Relaxed point defects in Al7BN8 (Cm)

Each is one defect in a periodic cell, named by the atoms that it adds and removes. Nearby atoms may have rearranged, and its site needn't be the most stable one. Unless it was free, the lattice is the bulk crystal's, which may come from another functional.

One interstitial Se atom (Al42B6N48Se, charge -2), loosely relaxed in r2SCAN:
97
Lattice="9.7652 0 0.0056 4.8826 -9.1364 0.0028 -0.0178 0 -10.5572" pbc="T T T"
Al 9.856 -9.133 -10.518
Al 9.759 -6.063 -10.547
N 12.865 -6.075 -10.541
N 3.095 -0.047 -10.512
Al 9.737 -0.024 -10.537
Al 4.712 -3.015 -10.441
Al 7.264 -4.575 -9.967
N 5.476 -4.602 -9.702
N 10.479 -4.584 -9.691
Al 2.606 -4.456 -9.689
N 5.534 -1.494 -9.654
N 5.45 -7.65 -9.632
Al 7.33 -7.679 -9.635
N 10.315 -7.571 -9.618
Al 12.205 -7.559 -9.628
Al 2.534 -1.618 -9.564
Al 7.363 -1.551 -9.632
N 10.356 -1.517 -9.623
N 3.598 -3.073 -8.736
Al 4.844 -7.58 -7.862
Al 4.729 -4.458 -7.937
Al 4.752 -1.588 -7.933
N 7.826 -7.727 -7.785
Al 9.735 -7.686 -7.839
N 12.732 -7.58 -7.791
Al 10.525 -4.681 -7.833
Se 8.093 -4.464 -7.828
Al 9.855 -1.515 -7.835
N 2.756 -4.996 -7.661
N 7.899 -1.601 -7.744
N 2.876 -1.12 -7.663
Al 2.581 -2.942 -7.112
N 5.591 -9.059 -6.981
B 7.244 -9.061 -6.974
N 5.384 -6.035 -7.002
N 5.689 -2.977 -6.957
N 10.49 -3.019 -6.993
N 5.447 -0.064 -6.999
Al 7.281 -0.011 -6.963
Al 7.182 -6.299 -6.856
N 10.529 -6.282 -6.909
B 12.142 -6.266 -6.923
B 7.211 -2.776 -6.847
Al 4.917 -9.108 -5.252
N 7.791 -9.073 -5.339
N 12.684 -6.164 -5.323
Al 4.789 -6.075 -5.259
N 3.102 -3.038 -5.31
N 7.824 -2.973 -5.339
Al 9.742 -3.032 -5.315
Al 4.802 -0.011 -5.279
N 12.81 -9.122 -5.225
N 7.912 -6.113 -5.187
Al 9.79 -6.131 -5.233
Al 4.959 -3.026 -5.24
N 5.446 -4.578 -4.351
Al 7.312 -4.576 -4.359
N 10.308 -4.553 -4.403
Al 2.437 -4.55 -4.446
Al 2.439 -1.533 -4.434
N 10.32 -1.527 -4.384
N 10.301 -7.658 -4.318
Al 12.177 -7.657 -4.309
N 5.424 -7.576 -4.335
Al 7.299 -7.598 -4.286
N 5.444 -1.488 -4.326
Al 7.311 -1.451 -4.317
Al 4.893 -7.631 -2.562
Al 9.782 -4.575 -2.613
N 2.987 -4.469 -2.629
Al 4.902 -4.539 -2.567
N 2.98 -1.617 -2.623
Al 4.89 -1.538 -2.555
Al 9.789 -1.502 -2.603
N 12.75 -7.742 -2.484
Al 9.787 -7.61 -2.549
N 7.872 -7.507 -2.487
N 7.873 -4.681 -2.536
N 7.878 -1.359 -2.511
N 5.667 -6.105 -1.751
B 2.4 -3.03 -1.842
N 10.505 -3.039 -1.824
N 10.547 -9.127 -1.717
B 12.188 -9.118 -1.689
B 7.308 -6.148 -1.737
N 10.385 -6.078 -1.732
Al 12.227 -6.057 -1.708
N 5.492 -3.037 -1.677
Al 7.332 -3.004 -1.728
N 0.622 -0.008 -1.716
Al 2.464 -0.048 -1.682
N 2.879 -3.021 -0.436
N 7.865 -6.15 -0.2
N 12.74 -9.117 -0.106
Al 4.972 -6.123 0.002
Al 9.943 -3.054 -0.007
N 8.036 -3.023 -0.034

One interstitial Se atom (Al42B6N48Se), loosely relaxed in r2SCAN:
97
Lattice="9.7652 0 0.0056 4.8826 -9.1364 0.0028 -0.0178 0 -10.5572" pbc="T T T"
N 3.135 0.001 -10.551
Al 9.877 -9.113 -10.539
Al 4.995 -6.117 -10.537
N 12.9 -6.096 -10.542
Al 7.373 -4.628 -9.831
Al 7.368 -1.464 -9.838
Al 2.532 -4.585 -9.678
N 10.444 -4.585 -9.697
Al 2.535 -1.512 -9.679
N 10.453 -1.516 -9.702
N 5.486 -7.651 -9.625
Al 7.373 -7.66 -9.643
N 10.377 -7.583 -9.624
Al 12.266 -7.583 -9.637
N 5.496 -4.552 -9.636
N 5.49 -1.539 -9.64
N 8.125 -5.089 -8.159
N 8.148 -0.913 -8.212
Se 7.919 -3.016 -8.046
Al 4.929 -7.622 -7.856
Al 9.822 -7.615 -7.855
Al 9.944 -4.622 -7.917
Al 4.937 -1.49 -7.852
Al 9.938 -1.462 -7.925
N 7.922 -7.87 -7.788
N 12.797 -7.33 -7.776
N 3.036 -4.645 -7.805
Al 4.933 -4.601 -7.85
N 3.04 -1.435 -7.803
N 5.75 -9.125 -6.999
N 10.429 -9.134 -6.983
Al 12.256 -8.948 -7.013
Al 7.368 -6.262 -7.007
N 5.538 -6.097 -6.987
N 10.621 -6.102 -6.998
B 12.232 -6.062 -6.994
Al 2.508 -3.041 -6.953
N 10.444 -3.044 -6.965
B 2.467 -0.02 -6.999
N 5.54 -3.048 -6.784
B 6.955 -3.036 -6.415
N 12.741 -6.063 -5.385
N 2.98 -0.025 -5.39
Al 9.745 -9.135 -5.27
N 12.872 -9.124 -5.283
Al 4.86 -6.095 -5.272
N 7.986 -6.104 -5.278
Al 9.869 -6.089 -5.273
Al 9.753 -3.045 -5.265
Al 0.109 -0.002 -5.279
N 3.039 -3.045 -5.19
N 7.76 -3.048 -5.193
Al 4.848 -3.047 -5.065
N 5.483 -7.597 -4.369
Al 7.361 -7.614 -4.383
N 10.367 -7.631 -4.371
Al 12.245 -7.614 -4.383
N 10.328 -4.552 -4.354
N 10.33 -1.538 -4.354
Al 7.321 -4.686 -4.296
Al 2.439 -4.553 -4.342
N 5.454 -4.617 -4.313
Al 2.44 -1.538 -4.342
N 5.456 -1.476 -4.315
Al 7.323 -1.405 -4.3
N 12.79 -7.715 -2.567
Al 4.938 -7.63 -2.592
Al 9.822 -7.601 -2.594
N 7.909 -7.516 -2.564
Al 9.822 -4.59 -2.572
Al 9.823 -1.504 -2.571
N 7.908 -4.742 -2.531
Al 4.924 -4.582 -2.542
N 3.02 -4.448 -2.517
N 3.021 -1.649 -2.518
Al 4.925 -1.512 -2.543
N 7.911 -1.36 -2.537
B 12.227 -9.083 -1.751
Al 7.379 -3.048 -1.805
N 10.602 -3.048 -1.772
N 5.537 -9.13 -1.723
N 10.575 -9.117 -1.741
N 5.695 -6.11 -1.738
B 7.344 -6.143 -1.747
N 10.422 -6.101 -1.725
Al 12.258 -6.097 -1.701
B 2.46 -3.05 -1.735
N 5.542 -3.047 -1.735
Al 2.49 -0.001 -1.708
N 12.744 -9.07 -0.254
N 7.869 -6.165 -0.237
N 3.032 -3.049 -0.155
N 8.058 -3.05 -0.14
Al 9.774 -6.091 0
Al 4.91 -3.048 -0.007
Al 9.933 -3.048 -0.018
Al 9.764 -0.012 0.006

One interstitial Se atom (Al42B6N48Se, charge +2), loosely relaxed in r2SCAN:
97
Lattice="9.7652 0 0.0056 4.8826 -9.1364 0.0028 -0.0178 0 -10.5572" pbc="T T T"
Al 5.016 -6.099 -10.53
N 12.917 -6.09 -10.529
N 7.99 -3.052 -10.476
Al 9.873 -3.055 -10.531
N 3.106 -0.021 -10.535
Al 7.304 -1.475 -9.788
Al 2.507 -4.594 -9.694
Al 7.39 -4.61 -9.691
N 10.414 -4.6 -9.677
Al 2.415 -1.504 -9.689
N 5.439 -1.505 -9.671
Al 7.349 -7.688 -9.642
N 5.477 -7.645 -9.624
N 10.36 -7.588 -9.62
Al 12.242 -7.559 -9.645
N 5.516 -4.536 -9.609
N 10.309 -1.501 -9.632
Al 4.719 -1.295 -7.974
Al 4.927 -7.601 -7.862
Al 9.813 -7.594 -7.854
N 8.188 -4.938 -7.919
Al 4.865 -4.595 -7.89
Al 10.049 -4.649 -7.89
Al 9.797 -1.522 -7.857
N 7.788 -1.414 -7.933
N 7.893 -7.882 -7.8
N 12.801 -7.431 -7.795
N 2.986 -4.669 -7.806
N 2.886 -1.397 -7.825
B 6.861 -2.367 -7.402
N 5.456 -2.788 -7.152
N 10.377 -9.096 -6.991
Al 12.202 -8.978 -6.959
N 5.539 -6.078 -7.004
N 10.645 -6.133 -6.969
B 12.237 -6.121 -6.969
N 10.326 -3.063 -6.967
Al 2.451 -3.036 -6.984
N 0.764 -0.002 -7.007
B 2.394 -0.049 -7.028
Al 7.363 -6.366 -6.929
Se 7.457 -3.917 -6.508
N 12.785 -6.122 -5.391
N 2.98 -0.043 -5.397
Al 4.9 -6.108 -5.265
N 3.092 -3.066 -5.257
Al 4.877 -0.016 -5.266
N 8.013 -0.043 -5.267
N 8.053 -6.169 -5.206
Al 9.944 -6.137 -5.219
Al 4.938 -3.036 -5.221
Al 0.132 -0.012 -5.243
Al 9.958 -3.073 -5.144
N 8.107 -3.172 -4.915
N 5.516 -7.6 -4.351
N 5.53 -1.529 -4.364
Al 7.393 -7.664 -4.321
N 10.414 -7.683 -4.343
Al 12.288 -7.668 -4.343
Al 2.546 -4.589 -4.338
N 5.506 -4.589 -4.344
N 10.458 -4.619 -4.306
Al 2.52 -1.556 -4.333
Al 7.403 -1.472 -4.265
N 10.427 -1.523 -4.312
Al 7.378 -4.776 -4.134
Al 4.979 -7.633 -2.568
Al 9.86 -7.621 -2.576
Al 4.98 -1.548 -2.567
N 12.831 -7.753 -2.521
N 7.945 -7.52 -2.5
Al 4.957 -4.566 -2.546
Al 9.889 -4.612 -2.538
N 3.063 -4.456 -2.502
N 3.068 -1.67 -2.51
Al 9.862 -1.516 -2.545
N 7.946 -1.404 -2.465
N 7.963 -4.77 -2.389
B 12.239 -9.115 -1.712
N 5.728 -6.101 -1.722
B 7.371 -6.129 -1.665
N 10.459 -6.128 -1.698
Al 12.293 -6.113 -1.696
B 2.476 -3.057 -1.717
N 5.571 -3.058 -1.703
Al 7.406 -3.074 -1.671
N 10.6 -3.055 -1.723
N 0.678 -0.004 -1.705
Al 2.513 -0.022 -1.704
N 5.722 -0.007 -1.747
N 12.746 -9.088 -0.154
N 7.88 -6.15 -0.105
N 2.993 -3.043 -0.128
Al 9.872 -9.104 -0.017
Al 14.64 -9.124 0
Al 9.781 -6.107 -0.001
Al 4.886 -3.037 0.001

One interstitial Se atom (Al42B6N48Se, charge -1, atomic moments summing to 0.8 μB), loosely relaxed in r2SCAN:
97
Lattice="9.7652 0 0.0056 4.8826 -9.1364 0.0028 -0.0178 0 -10.5572" pbc="T T T"
N 12.866 -6.083 -10.543
Al 4.741 -3.052 -10.496
N 3.082 -0.042 -10.517
Al 4.956 -0.004 -10.518
Al 9.719 -0.023 -10.539
Al 7.286 -4.584 -9.991
N 5.498 -4.603 -9.723
N 10.448 -4.581 -9.707
Al 2.565 -4.49 -9.714
N 5.442 -7.65 -9.634
Al 7.323 -7.675 -9.643
N 10.313 -7.579 -9.619
Al 12.2 -7.561 -9.628
Al 2.496 -1.592 -9.587
Al 7.327 -1.56 -9.628
N 5.466 -1.535 -9.634
N 10.343 -1.516 -9.624
N 3.576 -3.224 -8.625
Al 4.85 -7.582 -7.867
Al 4.891 -4.445 -7.939
Al 4.781 -1.563 -7.879
N 7.831 -7.74 -7.792
Al 9.741 -7.673 -7.844
N 12.735 -7.556 -7.78
Al 10.477 -4.655 -7.846
Se 8.078 -4.459 -7.836
Al 9.829 -1.507 -7.84
N 2.672 -4.949 -7.706
N 7.883 -1.589 -7.748
N 2.897 -1.152 -7.693
Al 2.542 -2.925 -7.066
N 5.602 -9.065 -6.994
B 7.26 -9.073 -6.994
Al 12.172 -9.131 -6.952
N 5.39 -6.031 -7.009
N 10.462 -3.001 -6.989
N 5.455 -0.042 -6.991
Al 7.192 -6.316 -6.854
N 10.549 -6.263 -6.913
B 12.149 -6.28 -6.908
N 5.707 -2.963 -6.945
B 7.228 -2.759 -6.83
N 7.796 -9.086 -5.358
Al 4.93 -9.11 -5.255
N 12.689 -6.154 -5.343
Al 4.796 -6.074 -5.26
N 3.106 -3.038 -5.298
N 7.827 -2.965 -5.338
Al 9.741 -3.024 -5.302
Al 4.807 -0.001 -5.271
N 12.822 -9.117 -5.226
N 7.924 -6.114 -5.194
Al 9.801 -6.121 -5.229
Al 4.963 -3.022 -5.228
N 5.451 -4.579 -4.358
Al 7.32 -4.577 -4.362
Al 2.439 -4.546 -4.431
N 10.313 -4.546 -4.397
Al 2.441 -1.533 -4.417
N 10.326 -1.523 -4.376
N 10.31 -7.651 -4.321
Al 12.185 -7.654 -4.311
N 5.43 -7.574 -4.345
Al 7.305 -7.601 -4.298
N 5.445 -1.481 -4.327
Al 7.315 -1.441 -4.314
Al 4.896 -7.632 -2.57
Al 9.79 -7.61 -2.552
Al 9.791 -4.571 -2.607
N 2.993 -4.462 -2.609
Al 4.908 -4.547 -2.577
N 2.983 -1.621 -2.602
Al 4.892 -1.533 -2.558
Al 9.791 -1.5 -2.598
N 12.752 -7.743 -2.486
N 7.874 -7.51 -2.499
N 7.879 -4.679 -2.539
N 7.879 -1.356 -2.509
N 5.669 -6.106 -1.758
B 2.409 -3.014 -1.817
N 10.519 -3.033 -1.807
N 10.543 -9.131 -1.71
B 12.18 -9.123 -1.69
B 7.31 -6.152 -1.748
N 10.389 -6.081 -1.734
Al 12.228 -6.065 -1.713
N 5.496 -3.04 -1.696
Al 7.335 -3.004 -1.742
N 0.616 -0.004 -1.712
Al 2.457 -0.036 -1.688
N 2.899 -3.016 -0.386
N 7.866 -6.161 -0.211
N 12.715 -9.129 -0.093
Al 4.974 -6.129 -0.008
Al 9.772 -6.075 -0.001
N 8.016 -3.014 -0.039
Al 9.912 -3.048 -0.01

One interstitial Se atom (Al42B6N48Se, charge +1, atomic moments summing to 0.7 μB), loosely relaxed in r2SCAN:
97
Lattice="9.7652 0 0.0056 4.8826 -9.1364 0.0028 -0.0178 0 -10.5572" pbc="T T T"
Al 9.884 -9.114 -10.538
Al 5.003 -6.112 -10.54
Al 7.376 -1.46 -9.851
Al 7.377 -4.63 -9.85
Al 7.381 -7.671 -9.655
Al 12.265 -7.558 -9.652
Al 2.537 -4.581 -9.697
N 10.45 -4.586 -9.715
Al 2.537 -1.511 -9.699
N 10.452 -1.505 -9.716
N 5.497 -7.646 -9.629
N 10.381 -7.58 -9.626
N 5.502 -4.548 -9.626
N 5.5 -1.54 -9.627
N 8.165 -1.06 -8.156
N 8.16 -5.012 -8.145
Se 7.781 -3.039 -8.003
Al 4.949 -7.593 -7.861
Al 9.832 -7.634 -7.858
Al 9.999 -4.661 -7.937
Al 4.908 -4.6 -7.851
Al 4.908 -1.49 -7.85
Al 10 -1.425 -7.939
N 7.928 -7.841 -7.796
N 12.81 -7.384 -7.79
N 3.011 -4.657 -7.812
N 3.011 -1.432 -7.811
N 5.75 -9.097 -6.998
B 7.348 -9.127 -6.991
Al 12.265 -8.993 -6.999
Al 7.382 -6.231 -7.002
N 5.551 -6.075 -6.991
N 10.629 -6.128 -6.998
B 12.233 -6.1 -6.989
Al 2.472 -3.046 -6.974
N 10.357 -3.043 -7.012
N 5.552 -0.015 -6.991
N 5.51 -3.045 -6.764
B 6.908 -3.043 -6.333
N 12.743 -6.076 -5.397
N 2.979 -0.015 -5.403
Al 4.987 -9.128 -5.271
Al 4.863 -6.09 -5.273
N 7.986 -6.089 -5.274
Al 9.868 -6.097 -5.27
Al 9.727 -3.044 -5.262
Al 4.864 -0.001 -5.273
N 7.987 -0.003 -5.275
N 2.998 -3.045 -5.214
N 7.746 -3.047 -5.155
Al 4.807 -3.046 -5.047
N 5.488 -7.589 -4.374
Al 7.366 -7.606 -4.384
N 10.371 -7.636 -4.373
Al 12.248 -7.622 -4.381
Al 2.431 -4.561 -4.352
N 10.323 -4.552 -4.37
Al 2.431 -1.53 -4.352
N 10.323 -1.537 -4.369
Al 7.313 -4.69 -4.268
N 5.444 -4.611 -4.31
N 5.444 -1.48 -4.31
Al 7.313 -1.403 -4.267
N 12.796 -7.722 -2.561
Al 4.945 -7.622 -2.598
Al 9.829 -7.603 -2.596
N 7.915 -7.507 -2.564
Al 9.828 -4.59 -2.581
Al 9.828 -1.5 -2.58
N 7.915 -4.738 -2.511
Al 4.928 -4.579 -2.535
N 3.023 -4.443 -2.53
N 3.022 -1.65 -2.53
Al 4.927 -1.511 -2.535
N 7.917 -1.356 -2.511
B 2.463 -3.048 -1.754
Al 7.388 -3.046 -1.786
N 10.604 -3.045 -1.784
N 5.547 -9.125 -1.739
Al 7.382 -9.134 -1.716
N 10.586 -9.116 -1.734
B 12.234 -9.08 -1.737
N 5.705 -6.108 -1.736
B 7.352 -6.146 -1.741
N 10.431 -6.101 -1.737
Al 12.265 -6.095 -1.713
N 5.55 -3.045 -1.726
N 12.762 -9.062 -0.225
N 7.881 -6.167 -0.224
N 3.033 -3.047 -0.163
N 8.071 -3.045 -0.103
Al 4.903 -9.132 -0.021
Al 9.787 -6.096 -0.019
N 12.929 -6.087 0.003
Al 4.913 -3.045 -0.004
Al 9.95 -3.045 -0.034
N 3.163 -0.005 -0.003
